Relaxed surfaces of LiMg6Ni (I4/mmm)

Miller indices refer to the conventional cell with roughly a = 4.6 Å, c = 14.3 Å. A slab's termination, or an adsorbate's site, needn't be the most stable one. Unless it was free, the lattice is the bulk crystal's, which may come from another functional.

A (001) slab with Li4Mg2 beyond the crystal's formula (Li5Mg8Ni), relaxed in r2SCAN:
14
Lattice="4.5952 0 0 0 4.5952 0 0 0 25.6737" pbc="T T F"
Li 2.298 0 7.217
Li 0 2.298 7.217
Mg 0 0 9.233
Mg 2.298 2.298 9.152
Mg 2.298 0 11.329
Mg 0 2.298 11.329
Ni 0 0 12.837
Li 2.298 2.298 12.837
Mg 2.298 0 14.344
Mg 0 2.298 14.344
Mg 0 0 16.441
Mg 2.298 2.298 16.522
Li 2.298 0 18.456
Li 0 2.298 18.456

A (001) slab with Li4Mg6 beyond the crystal's formula (Li5Mg12Ni), relaxed in r2SCAN:
18
Lattice="4.5952 0 0 0 4.5952 0 0 0 28.6581" pbc="T T F"
Li 0 0 6.613
Li 2.298 2.298 6.648
Mg 2.298 0 8.591
Mg 0 2.298 8.591
Mg 2.298 2.298 10.699
Mg 0 0 10.759
Mg 2.298 0 12.84
Mg 0 2.298 12.84
Ni 0 0 14.329
Li 2.298 2.298 14.329
Mg 2.298 0 15.818
Mg 0 2.298 15.818
Mg 0 0 17.9
Mg 2.298 2.298 17.959
Mg 2.298 0 20.067
Mg 0 2.298 20.067
Li 0 0 22.045
Li 2.298 2.298 22.01

A (001) slab with Li6Mg6 beyond the crystal's formula (Li8Mg18Ni2), relaxed in r2SCAN:
28
Lattice="6.4986 0 0 0 6.4986 0 0 0 25.6737" pbc="T T F"
Li 1.625 1.625 7.192
Li 4.874 1.625 7.184
Mg 1.625 4.874 7.2
Li 4.874 4.874 7.192
Mg 3.264 0.015 9.176
Mg 6.483 3.234 9.176
Mg 6.488 0.01 9.256
Mg 3.259 3.239 9.256
Mg 1.625 1.625 11.34
Mg 1.625 4.874 11.319
Mg 4.874 4.874 11.34
Mg 4.874 1.625 11.358
Ni 0 0 12.837
Li 3.249 0 12.837
Li 0 3.249 12.837
Ni 3.249 3.249 12.837
Mg 1.625 1.625 14.334
Mg 1.625 4.874 14.315
Mg 4.874 4.874 14.334
Mg 4.874 1.625 14.355
Mg 3.239 3.259 16.418
Mg 0.01 6.488 16.418
Mg 0.015 3.264 16.498
Mg 3.234 6.483 16.498
Li 1.625 1.625 18.481
Mg 4.874 1.625 18.473
Li 1.625 4.874 18.49
Li 4.874 4.874 18.481

A (001) slab with Li7Mg4Ni beyond the crystal's formula (Li10Mg22Ni4), relaxed in r2SCAN:
36
Lattice="6.4986 0 0 0 6.4986 0 0 0 28.7871" pbc="T T F"
Li 0 0 7.147
Mg 3.249 3.249 7.221
Li 3.249 0 7.311
Li 0 3.249 7.319
Mg 1.614 1.614 9.284
Mg 4.885 1.614 9.284
Mg 1.614 4.885 9.284
Mg 4.885 4.885 9.284
Li 0 0 10.833
Ni 0 3.249 10.842
Li 3.249 3.249 10.809
Ni 3.249 0 10.853
Mg 1.626 1.626 12.3
Mg 4.873 1.626 12.3
Mg 1.626 4.872 12.3
Mg 4.873 4.872 12.3
Mg 3.249 0 14.334
Mg 0 3.249 14.33
Mg 0 0 14.453
Mg 3.249 3.249 14.457
Mg 1.623 1.626 16.487
Mg 4.875 1.626 16.487
Mg 1.623 4.872 16.487
Mg 4.875 4.872 16.487
Ni 0 0 17.935
Ni 3.249 3.249 17.945
Li 3.249 0 17.954
Li 0 3.249 17.978
Mg 1.636 1.614 19.503
Mg 4.863 1.614 19.503
Mg 1.636 4.885 19.503
Mg 4.863 4.885 19.503
Li 0 0 21.476
Li 3.249 3.249 21.468
Li 3.249 0 21.64
Mg 0 3.249 21.566

A (001) slab with Li2 beyond the crystal's formula (Li4Mg12Ni2), relaxed in r2SCAN:
18
Lattice="4.5952 0 0 0 4.5952 0 0 0 28.7871" pbc="T T F"
Mg 0 0 7.207
Li 2.298 2.298 7.285
Mg 2.298 0 9.292
Mg 0 2.298 9.292
Li 0 0 10.822
Ni 2.298 2.298 10.839
Mg 2.298 0 12.306
Mg 0 2.298 12.306
Mg 2.298 2.298 14.336
Mg 0 0 14.451
Mg 2.298 0 16.481
Mg 0 2.298 16.481
Ni 0 0 17.948
Li 2.298 2.298 17.965
Mg 2.298 0 19.495
Mg 0 2.298 19.495
Li 0 0 21.502
Mg 2.298 2.298 21.58

A (001) slab with Li4Mg8 beyond the crystal's formula (Li6Mg20Ni2), relaxed in r2SCAN:
28
Lattice="4.5952 0 0 0 9.1904 0 0 0 25.6737" pbc="T T F"
Li 0 2.445 7.107
Li 2.298 9.066 7.112
Mg 2.298 4.631 7.18
Mg 0 6.79 7.191
Mg 2.298 2.268 9.123
Mg 0 0.013 9.177
Mg 2.298 6.902 9.249
Mg 0 4.568 9.331
Mg 2.298 0.006 11.323
Mg 0 2.264 11.331
Mg 2.298 4.58 11.347
Mg 0 6.919 11.337
Li 2.298 2.298 12.837
Ni 0 4.582 12.812
Li 2.298 6.893 12.837
Ni 0 0.014 12.862
Mg 2.298 0.015 14.326
Mg 0 2.332 14.343
Mg 0 6.867 14.337
Mg 2.298 4.589 14.35
Mg 0 0.027 16.343
Mg 2.298 6.884 16.425
Mg 0 4.582 16.497
Mg 2.298 2.327 16.551
Mg 0 6.995 18.483
Mg 2.298 9.154 18.494
Li 0 2.15 18.567
Li 2.298 4.72 18.561

A (001) slab with Li2Mg8 beyond the crystal's formula (Li3Mg14Ni), relaxed in r2SCAN:
18
Lattice="4.5952 0 0 0 4.5952 0 0 0 28.6581" pbc="T T F"
Li 0 0 6.462
Mg 2.298 2.298 6.518
Mg 2.298 0 8.575
Mg 0 2.298 8.575
Mg 0 0 10.742
Mg 2.298 2.298 10.672
Mg 2.298 0 12.837
Mg 0 2.298 12.837
Ni 0 0 14.329
Li 2.298 2.298 14.329
Mg 2.298 0 15.821
Mg 0 2.298 15.821
Mg 0 0 17.916
Mg 2.298 2.298 17.987
Mg 2.298 0 20.084
Mg 0 2.298 20.084
Mg 2.298 2.298 22.14
Li 0 0 22.196

A (001) slab with Li2Mg18 beyond the crystal's formula (Li4Mg30Ni2), relaxed in r2SCAN:
36
Lattice="4.5952 0 0 0 9.1904 0 0 0 31.6425" pbc="T T F"
Li 0 4.594 7.915
Mg 0 0.002 8.005
Mg 2.298 2.216 7.995
Mg 2.298 6.978 7.998
Mg 2.298 4.597 10.013
Mg 0 2.309 10.099
Mg 0 6.886 10.1
Mg 2.298 0.002 10.173
Mg 2.298 2.323 12.183
Mg 0 4.597 12.215
Mg 2.298 6.871 12.184
Mg 0 0.002 12.275
Mg 2.298 0.002 14.317
Mg 0 2.319 14.331
Mg 2.298 4.596 14.342
Mg 0 6.874 14.331
Ni 0 0 15.778
Li 2.298 2.298 15.821
Li 2.298 6.893 15.821
Ni 0 4.595 15.865
Mg 2.298 -0.001 17.301
Mg 0 2.276 17.312
Mg 2.298 4.593 17.325
Mg 0 6.912 17.311
Mg 0 4.593 19.368
Mg 0 9.188 19.428
Mg 2.298 2.272 19.46
Mg 2.298 6.915 19.459
Mg 0 2.286 21.544
Mg 2.298 4.593 21.47
Mg 0 6.9 21.542
Mg 2.298 9.188 21.63
Mg 2.298 2.379 23.647
Mg 0 4.593 23.638
Mg 2.298 6.807 23.645
Li 0 0.001 23.728

A (001) slab with Li2Mg2 beyond the crystal's formula (Li6Mg26Ni4), relaxed in r2SCAN:
36
Lattice="4.5952 0 0 0 9.1904 0 0 0 28.7871" pbc="T T F"
Li 2.298 2.301 7.215
Mg 0 4.676 7.221
Mg 0 9.112 7.225
Mg 2.298 6.89 7.371
Mg 2.298 0.06 9.309
Mg 0 2.297 9.258
Mg 2.298 4.535 9.312
Mg 0 6.895 9.368
Li 0 0.011 10.82
Li 0 4.586 10.808
Ni 2.298 6.89 10.799
Ni 2.298 2.3 10.869
Mg 0 2.304 12.297
Mg 2.298 4.613 12.315
Mg 0 6.887 12.331
Mg 2.298 9.171 12.309
Mg 2.298 2.299 14.307
Mg 0 0.002 14.437
Mg 2.298 6.891 14.35
Mg 0 4.594 14.48
Mg 2.298 0.006 16.457
Mg 0 2.279 16.472
Mg 2.298 4.588 16.49
Mg 0 6.912 16.479
Ni 0 4.593 17.918
Ni 0 0.003 17.988
Li 2.298 2.307 17.979
Li 2.298 6.882 17.967
Mg 2.298 9.188 19.419
Mg 0 2.358 19.476
Mg 2.298 4.596 19.529
Mg 0 6.833 19.478
Mg 0 0.002 21.416
Mg 2.298 2.217 21.567
Li 0 4.592 21.572
Mg 2.298 6.971 21.562

A (001) slab with Li2Mg10 beyond the crystal's formula (Li4Mg22Ni2), relaxed in r2SCAN:
28
Lattice="4.5952 0 0 0 9.1904 0 0 0 25.6737" pbc="T T F"
Li 2.298 0 7.068
Mg 0 2.419 7.144
Mg 2.298 4.595 7.147
Mg 0 6.772 7.144
Mg 0 0 9.154
Mg 2.298 2.288 9.201
Mg 2.298 6.903 9.201
Mg 0 4.595 9.349
Mg 2.298 0 11.313
Mg 0 2.26 11.332
Mg 0 6.93 11.332
Mg 2.298 4.595 11.357
Li 2.298 2.298 12.837
Ni 0 4.595 12.807
Li 2.298 6.893 12.837
Ni 0 0 12.867
Mg 2.298 0 14.317
Mg 0 2.335 14.341
Mg 0 6.855 14.341
Mg 2.298 4.595 14.361
Mg 0 0 16.325
Mg 2.298 2.307 16.473
Mg 0 4.595 16.519
Mg 2.298 6.883 16.473
Mg 2.298 0 18.527
Mg 0 2.177 18.53
Mg 0 7.014 18.53
Li 2.298 4.595 18.605

A (001) slab with Li5Mg4Ni beyond the crystal's formula (Li6Mg10Ni2), relaxed in r2SCAN:
18
Lattice="4.5952 0 0 0 4.5952 0 0 0 28.7871" pbc="T T F"
Li 0 0 7.132
Li 2.298 2.298 7.326
Mg 2.298 0 9.247
Mg 0 2.298 9.247
Li 0 0 10.793
Ni 2.298 2.298 10.822
Mg 2.298 0 12.273
Mg 0 2.298 12.273
Mg 2.298 2.298 14.325
Mg 0 0 14.462
Mg 2.298 0 16.514
Mg 0 2.298 16.514
Ni 0 0 17.965
Li 2.298 2.298 17.994
Mg 2.298 0 19.54
Mg 0 2.298 19.54
Li 0 0 21.461
Li 2.298 2.298 21.655

A (001) slab (LiMg6Ni), relaxed in RPBE with the first 4 atoms held:
8
Lattice="4.6649 0 0 0 4.6649 0 0 0 19.5648" pbc="T T F"
Mg 2.332 0 5.926
Mg 0 2.332 5.926
Li 0 0 7.44
Ni 2.332 2.332 7.44
Mg 2.332 0 8.993
Mg 0 2.332 8.993
Mg 0 0 11.117
Mg 2.332 2.332 11.081

A (001) slab with H added as an adsorbate (HLi2Mg12Ni2), relaxed in RPBE with the first 8 atoms held:
17
Lattice="4.6649 4.6649 0 -4.6649 4.6649 0 0 0 19.5648" pbc="T T F"
Mg 0 0 5.967
Mg -2.332 2.332 6.016
Mg 2.332 2.332 6.016
Mg 0 4.665 5.967
Mg 0 2.332 8.094
Mg -2.332 4.665 8.094
Mg 2.332 4.665 8.094
Mg 0 6.997 8.094
Li 0 4.665 9.629
Li 0 0 9.68
Ni -2.332 2.332 9.662
Ni 2.332 2.332 9.662
Mg 0 2.323 11.133
Mg -2.342 4.665 11.133
Mg 2.342 4.665 11.133
Mg 0 7.007 11.133
H 0 0 11.573

A (001) slab with OH added as an adsorbate (HLi2Mg12Ni2O), relaxed in RPBE with the first 8 atoms held:
18
Lattice="4.6649 4.6649 0 -4.6649 4.6649 0 0 0 19.5648" pbc="T T F"
Mg 0 2.332 5.926
Mg -2.332 4.665 5.926
Mg 2.332 4.665 5.926
Mg 0 6.997 5.926
Li 0 0 7.44
Ni -2.332 2.332 7.44
Ni 2.332 2.332 7.44
Li 0 4.665 7.44
Mg 0.028 2.316 8.992
Mg 2.352 4.604 9.043
Mg -2.346 4.688 8.986
Mg -0.059 7.016 9.047
Mg 0.006 4.666 11.048
Mg 2.335 6.994 10.961
Mg 0.026 0.044 11.325
Mg 2.244 2.268 11.356
O 1.123 1.15 12.615
H -3.113 5.381 13.369

A (001) slab with OH added as an adsorbate (HLi2Mg12Ni2O), relaxed in RPBE with the first 8 atoms held:
18
Lattice="4.6649 4.6649 0 -4.6649 4.6649 0 0 0 19.5648" pbc="T T F"
Mg 0 0 5.967
Mg -2.332 2.332 6.016
Mg 2.332 2.332 6.016
Mg 0 4.665 5.967
Mg 0 2.332 8.094
Mg -2.332 4.665 8.094
Mg 2.332 4.665 8.094
Mg 0 6.997 8.094
Ni 2.287 2.287 9.614
Li 0.083 4.748 9.587
Li 0.007 0.007 9.747
Ni 2.321 6.985 9.689
Mg 0.017 2.466 11.084
Mg -2.199 4.681 11.085
Mg 2.327 4.666 11.211
Mg 0.002 6.993 11.211
O 4.14 4.141 12.011
H 4.525 4.527 12.817

A (001) slab with OH added as an adsorbate (HLi2Mg12Ni2O), relaxed in RPBE with the first 8 atoms held:
18
Lattice="4.6649 4.6649 0 -4.6649 4.6649 0 0 0 19.5648" pbc="T T F"
Mg 0 0 5.967
Mg -2.332 2.332 6.016
Mg 2.332 2.332 6.016
Mg 0 4.665 5.967
Mg 0 2.332 8.094
Mg -2.332 4.665 8.094
Mg 2.332 4.665 8.094
Mg 0 6.997 8.094
Li -0.059 4.665 9.636
Li 4.635 4.665 9.629
Ni -2.3 2.317 9.67
Ni -2.3 7.013 9.67
Mg 0.018 2.267 11.142
Mg 2.224 4.665 11.105
Mg 0.018 7.062 11.142
Mg -2.326 4.665 11.173
O -4.319 4.665 11.887
H -4.526 4.665 12.841
